Relaxed surfaces of RbNaCrO4 (P31c)

Miller indices refer to the conventional cell with roughly a = 5.7 Å, c = 9.4 Å. A slab's termination, or an adsorbate's site, needn't be the most stable one. Unless it was free, the lattice is the bulk crystal's, which may come from another functional.

A (0001) slab (4 Cr, 4 Na, 16 O and 4 Rb atoms), relaxed in r2SCAN with the first 14 atoms held:
28
Lattice="5.6264 0 0 -2.8132 4.8726 0 0 0 32.779" pbc="T T F"
Na 0 3.248 12.663
O 1.847 0.407 13
O 4.351 1.396 13
O 2.242 3.07 13
Cr 2.813 1.624 13.527
O 2.813 1.624 15.166
Rb 0 0 15.403
Na 2.813 1.624 17.376
O -0.571 1.803 17.713
O 1.537 3.477 17.713
O -0.967 4.466 17.713
Cr 0 3.248 18.24
O 0 3.248 19.879
Rb 0 0 20.116
Na 2.813 1.624 7.675
O -0.69 1.859 8.301
O 1.548 3.346 8.301
O -0.858 4.541 8.301
Cr 0 3.248 8.825
Rb 0 0 10.502
O 0 3.248 10.473
Na 0 3.248 22.051
O 1.883 0.373 22.635
O 4.362 1.445 22.635
O 2.194 3.055 22.635
Cr 2.813 1.624 23.164
Rb 0 0 24.662
O 2.813 1.624 24.808

A (10-10) slab (6 Cr, 6 Na, 24 O and 6 Rb atoms), relaxed in r2SCAN with the first 18 atoms held:
42
Lattice="5.6264 0 0 0 9.426 0 0 0 30.5179" pbc="T T F"
O 4.66 2.304 12.416
Rb 2.813 4.707 12.823
Rb 2.813 9.42 12.823
O 4.66 7.017 13.23
O 1.537 7.017 14.218
Na 0 1.967 14.447
Cr 0 7.544 14.447
O 0 9.183 14.447
O 2.242 2.304 14.625
O 5.056 7.017 15.893
Cr 2.813 2.831 16.071
O 2.813 4.47 16.071
Na 2.813 6.68 16.071
O 4.351 2.304 16.3
O 1.847 2.304 17.288
Rb 0 4.707 17.695
Rb 0 9.42 17.695
O 1.847 7.017 18.102
Rb 4.97 9.291 8.089
O 2.195 0.087 8.463
O 1.22 7.016 8.778
Na 2.566 2.064 9.521
Cr 2.027 8.217 9.507
O 4.833 2.197 9.722
O 3.521 7.765 10.01
O 1.117 8.681 10.785
Na 5.322 6.79 10.947
O 5.054 4.53 11.048
Cr 5.399 2.932 11.093
O 1.398 2.741 11.238
O 4.211 7.454 19.28
Cr 2.585 7.645 19.424
O 2.241 9.243 19.47
Na 2.509 2.077 19.571
O 3.931 3.968 19.733
O 0.708 3.052 20.508
O 2.02 6.91 20.795
Cr 4.841 3.504 21.011
Na 5.38 6.777 20.997
O 4.033 2.303 21.74
O 5.008 4.8 22.055
Rb 2.157 4.578 22.429

A (11-20) slab (8 Cr, 8 Na, 32 O and 8 Rb atoms), relaxed in r2SCAN with the first 22 atoms held:
56
Lattice="9.426 0 0 0 9.7453 0 0 0 26.8437" pbc="T T F"
Na 1.967 1.624 11.73
Cr 7.544 1.624 11.73
O 9.183 1.624 11.73
Rb 4.707 4.873 11.73
Rb 9.42 4.873 11.73
Cr 2.831 8.121 11.73
O 4.47 8.121 11.73
Na 6.68 8.121 11.73
O 7.017 1.396 13.267
O 2.304 8.35 13.267
O 2.304 4.466 13.576
O 7.017 5.28 13.576
O 2.304 1.803 13.972
O 7.017 7.943 13.972
Rb 4.707 0 14.543
Rb 9.42 0 14.543
Cr 2.831 3.248 14.543
O 4.47 3.248 14.543
Na 6.68 3.248 14.543
Na 1.967 6.497 14.543
Cr 7.544 6.497 14.543
O 9.183 6.497 14.543
O 2.787 4.229 7.856
O 7.5 5.516 7.856
O 2.361 1.632 8.458
O 7.074 8.113 8.458
Cr 2.968 3.057 8.963
Cr 7.681 6.689 8.963
Rb 0.038 0.004 9.081
Na 6.49 3.951 9.108
Na 1.777 5.795 9.108
Rb 4.751 9.741 9.081
O 4.572 2.85 9.322
O 9.285 6.896 9.322
O 2.185 3.554 10.348
O 6.898 6.192 10.348
O 7.024 0.408 10.755
O 2.311 9.337 10.755
O 7.04 3.079 11.165
O 2.327 6.667 11.165
O 7.099 0.57 16.056
O 2.33 3.428 16.105
O 7.043 6.318 16.105
O 2.386 9.175 16.056
O 6.884 3.127 16.911
O 2.171 6.618 16.911
Rb 9.397 4.749 17.054
Rb 4.684 4.996 17.054
Cr 7.55 1.641 17.225
O 9.195 1.813 17.176
O 4.482 7.932 17.176
Cr 2.837 8.104 17.225
Na 1.888 1.241 17.347
Na 6.601 8.505 17.347
O 7.067 1.01 18.627
O 2.354 8.735 18.627

A (10-11) slab (6 Cr, 6 Na, 24 O and 6 Rb atoms), relaxed in r2SCAN with the first 16 atoms held:
42
Lattice="5.6264 0 0 2.8132 10.6109 0 0 0 28.7009" pbc="T T F"
Rb 2.813 1.944 12.094
Na 2.813 9.375 12.279
O 5.056 9.593 12.592
O 4.66 3.809 13.516
O 7.164 8.824 14.079
Cr 5.626 9.396 14.118
Rb 2.813 6.13 14.258
O 1.537 3.355 14.395
Cr 5.626 3.718 14.839
O 2.813 0.242 14.871
O 4.66 8.37 14.958
O 5.626 5.174 15.592
Na 2.813 2.205 15.886
O 5.056 2.586 15.882
Rb 2.813 10.317 16.422
Na 5.626 7.137 16.607
O 0.428 1.229 8.331
Na 1.896 3.224 8.778
O 2.001 5.58 9.251
O 3.781 2.178 9.391
Cr 5.232 1.48 9.698
Rb 5.735 8.5 9.837
O 4.41 6 10.409
O 4.98 0.083 10.553
O 6.145 2.53 10.608
Cr 2.784 5.981 10.625
O 2.313 7.471 11.159
Na 5.688 4.511 11.497
O 2.378 4.873 11.775
O 2.186 7.617 17.168
O 1.825 1.415 18.017
Rb 5.663 3.879 18.498
O 4.329 6.611 18.467
O 4.444 1.146 18.616
Cr 2.802 7.21 18.631
Cr 2.954 1.491 19.224
O 1.803 6.148 19.336
O 2.883 8.569 19.594
Na 0.378 0.161 19.792
O 2.972 2.992 19.817
O 2.543 0.386 20.391
Rb 5.685 8.157 20.443
